Relaxed crystal structures

GdCd5AlSn5Sb3As9 (P1), relaxed in HSEsol:
{"group": "P1", "cell": {"a": 7.375, "b": 8.626, "c": 11.718, "alpha": 66.04, "beta": 92.16, "gamma": 89}, "sites": [["Gd", "1a", 1.0013, 0.088, 0.3755], ["Cd", "1a", 0.5805, 0.5462, 0.6583], ["Cd", "1a", 0.2632, 0.8546, 0.0168], ["Cd", "1a", 0.7367, 0.1275, -0.0035], ["Cd", "1a", 0.4426, 0.4595, 0.3329], ["Cd", "1a", 0.0398, 0.7988, 0.6735], ["Al", "1a", 0.9285, 0.6903, 0.3329], ["Sn", "1a", 0.5644, 0.047, 0.6799], ["Sn", "1a", 0.2669, 0.3968, 0.9874], ["Sn", "1a", 0.4384, 0.9649, 0.3093], ["Sn", "1a", 0.0771, 0.3187, 0.6597], ["Sn", "1a", 0.764, 0.6112, 1.0071], ["Sb", "1a", 0.8023, 0.4474, 0.2699], ["Sb", "1a", 0.3886, 0.8589, 0.5657], ["Sb", "1a", 0.0882, 0.1714, 0.9163], ["As", "1a", 0.765, 0.9667, 0.2408], ["As", "1a", 0.4039, 0.3436, 0.5788], ["As", "1a", 0.0821, 0.6799, 0.914], ["As", "1a", 0.9026, 0.6114, 0.5591], ["As", "1a", 0.5866, 0.9046, 0.9241], ["As", "1a", 0.2827, 0.2674, 0.229], ["As", "1a", 0.2427, 0.7469, 0.26], ["As", "1a", 0.8856, 0.1133, 0.591], ["As", "1a", 0.5905, 0.4335, 0.9052]]}
